Relaxed structures: P-3m1 SrZn2P2(10-11) on Pm-3m BaSnO3(100)

2 cells of SrZn2P2(10-11) on 4 of BaSnO3(100), with [1-210] along [010]; the film is strained by +4.3% and +1.4% in the plane and −1.0% along its normal. The learned potential PET-MAD placed the film on the substrate, for up to three pairs of terminations. DFT then relaxed up to 6 Å on each side of the interface, with the rest of the substrate held and the rest of the film rigid, and the same atoms of each slab alone.

The interface (20 Ba, 60 O, 28 P, 20 Sn, 14 Sr and 28 Zn atoms), relaxed in r2SCAN+rVV10:
170
Lattice="4.1233 0 0 0 16.4931 0 0 0 53.76" pbc="T T F"
O 2.059 2.06 6.837
O 2.059 6.183 6.837
O 2.059 10.307 6.837
O 2.059 14.43 6.837
Ba 0.001 -0.001 6.961
Ba 0.001 4.122 6.961
Ba 0.001 8.245 6.961
Ba 0.001 12.369 6.961
O 0 2.06 8.897
Sn 2.061 2.059 8.876
O 2.062 4.122 8.897
O 0 6.183 8.897
Sn 2.061 6.183 8.876
O 2.062 8.245 8.897
O 0 10.306 8.897
Sn 2.061 10.306 8.876
O 2.062 12.368 8.897
O 0 14.43 8.897
Sn 2.061 14.429 8.876
O 2.062 16.491 8.897
O 2.061 2.062 10.947
O 2.061 6.185 10.947
O 2.061 10.309 10.947
O 2.061 14.432 10.947
Ba 4.121 4.12 10.976
Ba 4.121 8.244 10.976
Ba 4.121 12.367 10.976
Ba 4.121 16.49 10.976
O 2.062 0 13.01
O 0 2.062 13.01
Sn 2.062 2.062 13.01
O 2.062 4.123 13.01
O 0 6.185 13.01
Sn 2.062 6.185 13.01
O 2.062 8.246 13.01
O 0 10.308 13.01
Sn 2.062 10.308 13.01
O 2.062 12.37 13.01
O 0 14.431 13.01
Sn 2.062 14.431 13.01
Ba 0 0 15.072
O 2.062 2.062 15.072
Ba 0 4.123 15.072
O 2.062 6.185 15.072
Ba 0 8.246 15.072
O 2.062 10.308 15.072
Ba 0 12.37 15.072
O 2.062 14.431 15.072
O 2.062 0 17.133
O 0 2.062 17.133
Sn 2.062 2.062 17.133
O 2.062 4.123 17.133
O 0 6.185 17.133
Sn 2.062 6.185 17.133
O 2.062 8.246 17.133
O 0 10.308 17.133
Sn 2.062 10.308 17.133
O 2.062 12.37 17.133
O 0 14.431 17.133
Sn 2.062 14.431 17.133
Ba 0 0 19.195
O 2.062 2.062 19.195
Ba 0 4.123 19.195
O 2.062 6.185 19.195
Ba 0 8.246 19.195
O 2.062 10.308 19.195
Ba 0 12.37 19.195
O 2.062 14.431 19.195
O 2.103 0.003 21.249
O 0.044 2.078 21.247
Sn 2.022 6.184 21.249
O 4.082 6.174 21.232
O 2.021 8.249 21.249
O 4.079 10.324 21.247
O 0.042 14.421 21.232
Sn 2.102 14.43 21.249
Sn 2.105 2.062 21.263
O 2.076 4.12 21.274
Sn 2.018 10.309 21.263
O 2.048 12.366 21.274
Ba 0.119 0.024 23.289
O 2.195 2.041 23.341
Ba 0.01 4.103 23.304
O 1.911 6.197 23.297
Ba 4.005 8.27 23.289
O 1.929 10.287 23.341
Ba 4.114 12.349 23.305
O 2.213 14.444 23.297
O 3.903 6.391 25.22
O 0.222 14.637 25.22
O 0.228 1.896 25.327
Sn 1.835 6.166 25.341
O 3.896 10.143 25.327
Sn 2.289 14.412 25.341
Sn 2.273 2.079 25.445
O 2.338 4.139 25.386
Sn 1.851 10.326 25.445
O 1.786 12.385 25.386
O 1.824 8.225 25.613
O 2.3 16.472 25.613
Sr 3.763 8.173 27.177
Sr 0.361 16.419 27.177
Zn 3.216 4.481 27.375
Zn 0.909 12.728 27.375
P 1.198 5.657 27.904
P 2.927 13.903 27.904
P 2.747 2.205 28.062
P 1.377 10.451 28.062
Zn 0.881 3.335 28.876
Zn 3.244 11.581 28.876
Zn 1.123 6.346 30.206
Zn 3.003 14.592 30.206
P 3.174 7.435 30.818
P 0.952 15.681 30.818
Sr 3 1.478 30.984
Sr 1.126 9.724 30.984
P 0.942 3.925 31.169
P 3.183 12.171 31.169
Zn 3.063 5.108 31.88
Zn 1.062 13.355 31.88
Zn 3.094 7.901 33.208
Zn 1.032 16.147 33.208
P 3.096 0.837 33.943
P 1.034 9.083 33.943
Sr 1.032 3.209 34.106
Sr 3.093 11.455 34.106
P 3.091 5.585 34.27
P 1.03 13.831 34.27
Zn 1.028 6.766 35.005
Zn 3.09 15.013 35.005
Zn 3.094 1.291 36.33
Zn 1.032 9.538 36.33
P 1.034 2.474 37.065
P 3.096 10.72 37.065
Sr 3.093 4.846 37.227
Sr 1.032 13.092 37.227
P 1.03 7.222 37.392
P 3.091 15.468 37.392
Zn 1.028 0.157 38.127
Zn 3.09 8.403 38.127
Zn 1.032 2.928 39.451
Zn 3.094 11.175 39.451
P 3.096 4.111 40.186
P 1.034 12.357 40.186
Sr 1.032 6.483 40.349
Sr 3.093 14.729 40.349
P 1.03 0.612 40.514
P 3.091 8.859 40.514
Zn 3.09 1.794 41.248
Zn 1.028 10.04 41.248
Zn 3.094 4.565 42.573
Zn 1.032 12.812 42.573
P 1.031 5.758 43.266
P 3.092 14.004 43.266
Sr 3.09 8.136 43.453
Sr 1.028 16.382 43.453
P 3.091 2.261 43.649
P 1.029 10.507 43.649
Zn 1.03 3.463 44.352
Zn 3.091 11.71 44.352
Zn 1.03 6.441 45.573
Zn 3.092 14.688 45.573
P 3.092 7.461 46.468
P 1.03 15.707 46.468
Sr 3.091 1.598 46.621
Sr 1.03 9.845 46.621
P 1.031 3.926 46.758
P 3.093 12.172 46.758
Zn 3.092 5.12 46.887
Zn 1.03 13.367 46.887

The strained slab of P-3m1 SrZn2P2(10-11) alone (28 P, 14 Sr and 28 Zn atoms), relaxed in r2SCAN+rVV10:
70
Lattice="4.1233 0 0 0 16.4931 0 0 0 33.6" pbc="T T F"
Zn 3.094 4.542 7.166
Zn 1.033 12.789 7.165
P 1.033 5.734 7.272
P 3.095 13.98 7.272
Sr 3.094 8.041 7.387
Sr 1.032 16.288 7.387
P 3.094 2.195 7.559
P 1.032 10.441 7.559
Zn 1.032 3.19 8.443
Zn 3.094 11.436 8.443
Zn 1.033 6.21 9.671
Zn 3.095 14.456 9.671
P 3.095 7.38 10.384
P 1.034 15.626 10.384
Sr 3.095 1.492 10.569
Sr 1.033 9.738 10.569
P 1.033 3.891 10.749
P 3.095 12.137 10.749
Zn 3.094 5.047 11.459
Zn 1.033 13.294 11.459
Zn 3.097 7.872 12.782
Zn 1.036 16.119 12.782
P 3.099 0.808 13.516
P 1.037 9.054 13.516
Sr 1.035 3.18 13.679
Sr 3.096 11.427 13.679
P 3.094 5.556 13.844
P 1.033 13.803 13.844
Zn 1.031 6.737 14.579
Zn 3.093 14.984 14.579
Zn 3.097 1.262 15.903
Zn 1.036 9.509 15.903
P 1.037 2.445 16.638
P 3.099 10.691 16.638
Sr 3.096 4.817 16.801
Sr 1.035 13.063 16.801
P 1.033 7.193 16.965
P 3.094 15.439 16.965
Zn 1.031 0.128 17.7
Zn 3.093 8.374 17.7
Zn 1.036 2.899 19.025
Zn 3.097 11.146 19.025
P 3.099 4.082 19.759
P 1.037 12.328 19.759
Sr 1.035 6.454 19.922
Sr 3.096 14.7 19.922
P 1.033 0.583 20.087
P 3.094 8.83 20.087
Zn 3.093 1.765 20.822
Zn 1.031 10.011 20.822
Zn 3.097 4.536 22.146
Zn 1.036 12.783 22.146
P 1.034 5.729 22.84
P 3.095 13.975 22.84
Sr 3.093 8.107 23.026
Sr 1.031 16.354 23.026
P 3.094 2.232 23.222
P 1.032 10.478 23.222
Zn 1.033 3.434 23.926
Zn 3.095 11.681 23.926
Zn 1.033 6.412 25.147
Zn 3.095 14.659 25.147
P 3.095 7.432 26.041
P 1.033 15.679 26.041
Sr 3.094 1.569 26.194
Sr 1.033 9.816 26.194
P 1.034 3.897 26.331
P 3.096 12.143 26.331
Zn 3.095 5.091 26.461
Zn 1.033 13.338 26.461

The interface (20 Ba, 60 O, 28 P, 20 Sn, 14 Sr and 28 Zn atoms), relaxed in r2SCAN+rVV10:
170
Lattice="4.1233 0 0 0 16.4931 0 0 0 53.76" pbc="T T F"
Sn 2.06 2.06 6.715
O 4.122 2.059 6.697
O 2.064 4.122 6.697
Sn 2.06 6.184 6.715
O 4.122 6.182 6.697
O 2.064 8.245 6.697
Sn 2.06 10.307 6.715
O 4.122 10.305 6.697
O 2.064 12.368 6.697
Sn 2.06 14.43 6.715
O 4.122 14.429 6.697
O 2.064 16.491 6.697
O 2.062 2.061 8.742
Ba 4.122 4.12 8.688
O 2.062 6.184 8.742
Ba 4.122 8.243 8.688
O 2.062 10.307 8.742
Ba 4.122 12.366 8.688
O 2.062 14.43 8.742
Ba 4.122 16.49 8.688
O 0.001 2.061 10.798
Sn 2.062 2.06 10.804
O 2.064 4.122 10.798
O 0.001 6.184 10.798
Sn 2.062 6.183 10.804
O 2.064 8.245 10.798
O 0.001 10.308 10.798
Sn 2.062 10.306 10.804
O 2.064 12.368 10.798
O 0.001 14.431 10.798
Sn 2.062 14.43 10.804
O 2.064 16.491 10.798
Ba 0 0 12.858
O 2.062 2.062 12.858
Ba 0 4.123 12.858
O 2.062 6.185 12.858
Ba 0 8.246 12.858
O 2.062 10.308 12.858
Ba 0 12.37 12.858
O 2.062 14.431 12.858
O 2.062 0 14.92
O 0 2.062 14.92
Sn 2.062 2.062 14.92
O 2.062 4.123 14.92
O 0 6.185 14.92
Sn 2.062 6.185 14.92
O 2.062 8.246 14.92
O 0 10.308 14.92
Sn 2.062 10.308 14.92
O 2.062 12.37 14.92
O 0 14.431 14.92
Sn 2.062 14.431 14.92
Ba 0 0 16.982
O 2.062 2.062 16.982
Ba 0 4.123 16.982
O 2.062 6.185 16.982
Ba 0 8.246 16.982
O 2.062 10.308 16.982
Ba 0 12.37 16.982
O 2.062 14.431 16.982
O 2.062 0 19.043
O 0 2.062 19.043
Sn 2.062 2.062 19.043
O 2.062 4.123 19.043
O 0 6.185 19.043
Sn 2.062 6.185 19.043
O 2.062 8.246 19.043
O 0 10.308 19.043
Sn 2.062 10.308 19.043
O 2.062 12.37 19.043
O 0 14.431 19.043
Sn 2.062 14.431 19.043
Ba 0.027 0.012 21.061
O 2.088 2.084 21.116
Ba 4.119 4.113 21.076
O 2.024 6.162 21.101
Ba 4.096 8.259 21.061
O 2.035 10.331 21.116
Ba 0.005 12.359 21.076
O 2.099 14.409 21.101
O 2.118 0.001 23.088
O 4.051 6.173 23.14
O 2.005 8.247 23.087
O 0.072 14.42 23.14
O 0.05 2.089 23.16
Sn 2.112 2.074 23.2
O 2.035 4.126 23.211
Sn 1.99 6.178 23.153
Sn 2.011 10.321 23.2
O 4.073 10.336 23.16
O 2.088 12.372 23.211
Sn 2.133 14.424 23.153
Ba 3.989 8.235 24.96
Ba 0.134 16.482 24.96
Ba 4.084 4.174 25.152
O 1.905 6.223 25.223
Ba 0.04 12.421 25.152
O 2.218 14.469 25.223
O 2.202 1.984 25.279
O 1.921 10.231 25.279
Zn 1.533 6.444 27.287
Zn 2.589 14.69 27.287
Sr 2.665 1.716 27.831
Sr 1.458 9.962 27.831
P 3.498 7.633 27.978
P 0.625 15.88 27.978
P 1.082 4.227 28.214
P 3.04 12.473 28.214
Zn 3.213 5.282 29.063
Zn 0.909 13.529 29.062
Zn 3.245 8.161 30.327
Zn 0.878 16.408 30.327
P 2.976 1.083 30.986
P 1.148 9.33 30.986
Sr 1 3.439 31.155
Sr 3.122 11.686 31.155
P 3.115 5.834 31.388
P 1.006 14.08 31.388
Zn 1.068 7.001 32.071
Zn 3.054 15.247 32.071
Zn 3.093 1.572 33.393
Zn 1.031 9.819 33.393
P 1.032 2.755 34.127
P 3.094 11.001 34.127
Sr 3.092 5.127 34.29
Sr 1.03 13.373 34.29
P 1.028 7.503 34.455
P 3.09 15.749 34.455
Zn 1.026 0.438 35.19
Zn 3.088 8.684 35.19
Zn 1.031 3.209 36.514
Zn 3.093 11.456 36.514
P 3.094 4.392 37.249
P 1.032 12.638 37.249
Sr 1.03 6.764 37.412
Sr 3.092 15.01 37.412
P 1.028 0.893 37.577
P 3.09 9.14 37.577
Zn 3.088 2.075 38.311
Zn 1.026 10.321 38.311
Zn 3.093 4.846 39.636
Zn 1.031 13.093 39.636
P 1.032 6.029 40.371
P 3.094 14.275 40.371
Sr 1.03 0.154 40.534
Sr 3.092 8.401 40.534
P 3.09 2.53 40.698
P 1.028 10.777 40.698
Zn 1.026 3.712 41.433
Zn 3.088 11.958 41.433
Zn 1.031 6.483 42.758
Zn 3.093 14.73 42.758
P 3.091 7.676 43.451
P 1.029 15.922 43.451
Sr 3.088 1.807 43.637
Sr 1.027 10.054 43.637
P 1.028 4.179 43.833
P 3.09 12.425 43.833
Zn 3.09 5.381 44.537
Zn 1.028 13.628 44.537
Zn 1.029 0.112 45.758
Zn 3.09 8.359 45.758
P 3.09 1.132 46.652
P 1.029 9.379 46.652
Sr 1.028 3.516 46.805
Sr 3.09 11.763 46.805
P 3.091 5.844 46.943
P 1.03 14.09 46.943
Zn 1.029 7.038 47.072
Zn 3.09 15.284 47.072
